Relaxed surfaces of BaHgS2 (Pmc21)

Miller indices refer to the conventional cell with roughly a = 4.2 Å, b = 14.4 Å, c = 7.3 Å. A slab's termination, or an adsorbate's site, needn't be the most stable one. Unless it was free, the lattice is the bulk crystal's, which may come from another functional.

A (010) slab (4 Ba, 4 Hg and 8 S atoms), relaxed in r2SCAN+rVV10 with the first 6 atoms held:
16
Lattice="4.2188 0 0 0 7.3358 0 0 0 29.6086" pbc="T T F"
Ba 0 3.669 12.566
Hg 2.109 7.311 13.15
S 0 6.49 14.317
S 2.109 2.886 14.872
Hg 2.109 4.847 16.169
Ba 0 1.307 16.727
S 0 2.655 8.038
Hg 2.109 3.502 9.014
Ba 0 0.052 9.771
S 2.109 5.342 10.788
S 2.109 1.657 11.379
S 2.109 6.515 17.805
S 2.109 2.787 18.878
Ba 0 5.058 19.853
Hg 2.109 0.971 20.377
S 2.109 6.412 21.675

A (010) slab (4 Ba, 4 Hg and 8 S atoms), relaxed in r2SCAN+rVV10:
16
Lattice="4.2188 0 0 0 7.3358 0 0 0 29.2649" pbc="T T F"
S 2.109 2.986 7.89
Ba 0 4.728 9.185
Hg 2.109 1.259 9.431
S 2.109 6.619 10.721
S 0 2.783 11.532
Hg 2.109 3.636 12.647
Ba 0 7.312 13.131
S 2.109 5.338 14.424
S 2.109 1.67 14.84
Ba 0 3.644 16.134
Hg 2.109 7.304 16.618
S 0 6.451 17.733
S 2.109 2.951 18.544
Hg 2.109 4.927 19.834
Ba 0 1.06 20.08
S 2.109 6.654 21.375

A (121) slab (16 Ba, 16 Hg and 32 S atoms), relaxed in r2SCAN+rVV10 with the first 28 atoms held:
64
Lattice="8.4624 0 0 4.2065 16.1184 0 0 0 28.8096" pbc="T T F"
Ba 5.284 2.128 12.37
Hg 8.417 14.305 12.4
S 2.487 0.66 12.547
Hg 1.03 2.654 12.623
Ba 4.208 14.82 12.677
Hg 7.356 5.902 12.898
S 10.94 12.112 12.912
Ba 8.519 9.986 12.998
S 6.653 12.621 13.135
Ba 3.236 6.37 13.209
S 5.61 8.649 13.17
Hg 4.177 10.513 13.195
S 9.873 15.539 13.969
S 7.729 3.051 14.418
S 8.789 7.018 14.392
S 3.554 3.53 14.698
Ba 3.181 0.468 15.629
Hg 6.313 12.645 15.659
S 4.59 15.119 15.806
Hg 7.39 0.995 15.882
Ba 10.567 13.16 15.936
Hg 5.253 4.242 16.157
S 8.836 10.452 16.171
Ba 6.416 8.327 16.257
S 3.507 6.989 16.429
S 4.55 10.961 16.394
Ba 9.596 4.711 16.468
Hg 10.536 8.853 16.454
S 3.359 6.569 8.139
S 7.707 6.815 8.231
Hg 3.631 4.422 8.972
S 4.579 2.242 9.218
Ba 7.423 4.056 9.212
Ba 2.228 0.299 9.517
Hg 9.585 7.445 9.525
S 4.486 13.781 9.627
S 8.665 14.185 9.769
Hg 10.382 15.785 9.829
Ba 5.487 8.003 9.934
Ba 10.565 11.618 9.858
S 7.671 10.412 9.951
Hg 6.115 12.13 9.965
S 7.859 1.139 10.51
S 1.41 4.548 11.102
S 2.423 8.773 11.1
S 5.642 5.159 11.468
S 7.817 13.918 17.232
S 5.584 1.542 17.624
S 6.693 5.344 17.62
S 1.493 1.708 18.261
Hg 10.004 15.518 18.592
Ba 5.261 14.586 18.85
Ba 8.45 11.317 19.21
S 10.854 13.487 19.297
S 6.68 8.72 19.421
Ba 4.168 6.721 19.546
S 2.448 9.327 19.517
Hg 3.17 2.773 19.554
S 9.794 5.294 19.628
Hg 8.409 7.175 19.551
Ba 7.424 3.2 19.689
Hg 4.233 10.842 19.853
S 5.909 12.285 20.629
S 4.725 3.852 20.898

A (120) slab (12 Ba, 12 Hg and 24 S atoms), relaxed in r2SCAN+rVV10 with the first 18 atoms held:
48
Lattice="7.3358 0 0 0 16.6582 0 0 0 26.538" pbc="T T F"
S 6.554 14.482 11.363
S 2.886 6.45 11.538
Ba 3.669 3.393 12.188
Hg 4.847 7.568 12.194
Ba 4.975 11.814 12.242
Hg 3.643 15.967 12.235
S 6.5 9.01 13.041
S 6.49 4.904 13.075
S 5.323 0.871 13.153
S 1.655 1.266 13.385
S 2.832 9.785 13.497
S 2.822 13.892 13.463
Hg 7.311 2.828 14.303
Ba 1.307 6.981 14.296
Hg 1.179 11.227 14.344
Ba 0.001 15.402 14.35
S 6.554 12.345 15
S 2.886 4.313 15.175
S 2.893 8.409 7.871
Hg 4.707 9.617 8.649
Ba 3.811 5.654 8.702
Ba 4.898 13.746 8.805
S 5.454 2.893 9.224
Hg 3.864 1.213 9.292
S 6.355 11.154 9.347
S 6.399 6.97 9.637
S 1.806 3.331 9.742
S 2.686 15.883 9.735
S 2.842 11.933 9.917
Hg 0.176 5.004 10.437
Ba 1.23 9.124 10.487
Ba 0.085 1 10.729
Hg 1.165 13.255 10.842
Hg 4.833 5.54 15.696
Ba 3.753 1.137 15.809
Ba 4.898 9.671 16.051
Hg 3.843 13.791 16.101
S 6.51 6.862 16.621
S 6.354 2.912 16.803
S 5.474 15.464 16.796
S 2.731 11.825 16.901
Hg 0.196 0.924 17.246
S 2.688 7.642 17.191
S 1.786 15.903 17.314
Ba 1.23 5.049 17.733
Ba 0.143 13.141 17.836
Hg 1.039 9.178 17.889
S 6.561 10.386 18.667

A (101) slab (12 Ba, 12 Hg and 24 S atoms), relaxed in r2SCAN+rVV10 with the first 19 atoms held:
48
Lattice="8.4624 0 0 0 14.3632 0 0 0 26.7763" pbc="T T F"
S 5.626 3.209 11.557
S 1.45 3.763 11.589
S 1.403 7.631 11.562
Hg 2.107 12.322 11.967
Ba 6.36 12.906 11.979
Hg 3.15 5.06 12.566
Ba 7.492 5.618 12.63
S 3.563 14.134 12.804
S 4.583 6.732 13.391
S 4.63 10.6 13.418
S 0.343 11.155 13.386
Ba 1.077 1.457 13.808
Hg 5.286 2.041 13.795
Hg 6.33 9.303 14.395
Ba 2.209 8.745 14.459
S 6.743 0.229 14.633
S 3.523 3.209 15.214
S 7.809 3.763 15.246
S 7.762 7.631 15.219
S 7.305 3.498 7.987
S 3.301 4.02 8.003
Ba 8.36 12.788 8.434
S 5.595 14.112 8.802
Hg 5.172 5.093 8.96
Ba 0.881 5.512 8.972
Hg 4.039 12.432 9.065
S 2.291 10.982 9.597
Hg 7.676 2.051 9.786
S 6.726 10.672 9.792
S 6.576 6.819 9.862
Ba 3.414 1.772 10.082
S 0.433 0.213 10.798
Hg 8.31 9.242 10.82
Ba 4.392 8.718 10.855
Hg 0.195 12.336 15.802
Ba 4.351 12.713 15.874
Hg 1.011 5.159 16.122
Ba 5.313 5.737 16.298
S 1.633 14.215 16.418
S 6.849 11.051 16.789
Hg 3.992 1.764 17.016
S 2.413 6.739 17.055
S 2.699 10.412 17.166
Ba 7.616 1.255 17.362
Hg 4.43 9.03 17.948
Ba 0.062 8.839 18.009
S 4.983 0.307 18.494
S 5.92 7.45 18.808

A (110) slab (12 Ba, 12 Hg and 24 S atoms), relaxed in r2SCAN+rVV10:
48
Lattice="7.3358 0 0 0 14.97 0 0 0 27.8142" pbc="T T F"
S 1.583 1.846 7.806
Ba 4.765 10.621 8.516
S 2.835 5.266 8.935
S 2.829 12.893 9.005
Hg 0.352 3.281 9.119
Hg 4.631 6.648 9.438
Ba 0.322 14.583 9.468
S 6.319 8.251 9.758
Ba 3.721 2.607 10.15
S 2.835 9.121 10.172
Hg 1.169 10.743 10.437
S 6.482 11.937 10.751
S 6.444 4.246 10.867
Hg 3.74 13.573 11.214
Ba 1.247 6.641 11.261
S 5.401 0.365 11.707
S 1.718 0.826 11.901
Ba 4.98 9.563 12.444
Hg 0.013 2.466 12.6
S 2.9 4.151 12.872
S 2.805 11.928 12.989
Hg 4.784 5.478 13.334
Ba 0.046 13.574 13.528
S 6.465 7.049 13.781
S 2.797 7.921 14.033
Ba 3.714 1.396 14.286
Hg 1.116 9.492 14.481
S 6.473 3.042 14.825
S 6.568 10.819 14.942
Hg 3.681 12.504 15.214
Ba 1.312 5.407 15.37
S 5.385 14.144 15.913
S 1.733 14.605 16.107
Hg 0.072 1.397 16.601
Ba 4.915 8.329 16.553
S 2.776 10.724 16.947
S 2.814 3.033 17.063
Hg 4.837 4.227 17.378
S 6.503 5.849 17.642
Ba 0.053 12.363 17.664
S 2.651 6.719 18.056
Ba 3.99 0.387 18.346
Hg 0.963 8.322 18.377
Hg 4.02 11.689 18.696
S 6.496 2.077 18.81
S 6.503 9.704 18.879
Ba 1.097 4.349 19.298
S 5.251 13.124 20.008

A (111) slab (12 Ba, 12 Hg and 24 S atoms), relaxed in r2SCAN+rVV10 with the first 18 atoms held:
48
Lattice="8.4624 0 0 2.1033 14.8215 0 0 0 27.3295" pbc="T T F"
Hg 1.03 2.432 11.576
S 2.487 0.47 11.94
S 8.789 7.078 12.341
Hg 6.313 12.846 12.341
Ba 2.104 13.409 12.497
S 7.729 3.214 13.239
S 8.836 10.819 13.322
S 3.554 3.743 13.407
S 4.55 11.365 13.428
S 7.769 14.396 13.599
Ba 6.416 8.765 13.873
Hg 2.074 9.322 13.949
S 3.507 7.498 14.335
Hg 5.253 4.758 14.674
Ba 1.133 5.284 14.874
Ba 3.181 0.961 14.988
Hg 7.39 1.53 15.12
S 2.487 14.389 15.484
S 4.505 1.314 8.067
Ba 7.175 3.03 8.066
Hg 2.969 2.923 8.724
Ba 4.369 13.998 9.148
S 1.259 4.283 9.524
Hg 8.44 13.66 9.48
S 7.911 0.578 9.635
S 6.719 12.097 9.677
S 2.426 11.623 9.764
S 5.585 4.591 9.921
Ba 8.5 9.677 10.525
S 5.541 8.399 10.732
Hg 4.095 10.327 11.079
Hg 7.227 5.682 11.269
Ba 3.363 6.228 11.501
Ba 5.339 1.932 11.674
S 6.704 6.287 15.732
Ba 8.509 12.458 16.211
S 5.606 2.601 16.368
S 2.485 10.458 16.651
Hg 4.205 12.097 16.748
S 6.675 9.936 16.789
S 1.55 2.965 16.908
S 5.881 13.666 17.119
Hg 8.372 8.416 17.282
Ba 4.205 7.934 17.47
S 1.309 6.627 17.777
Hg 3.256 4.144 18.026
Ba 7.411 4.364 18.17
S 4.776 5.427 19.247
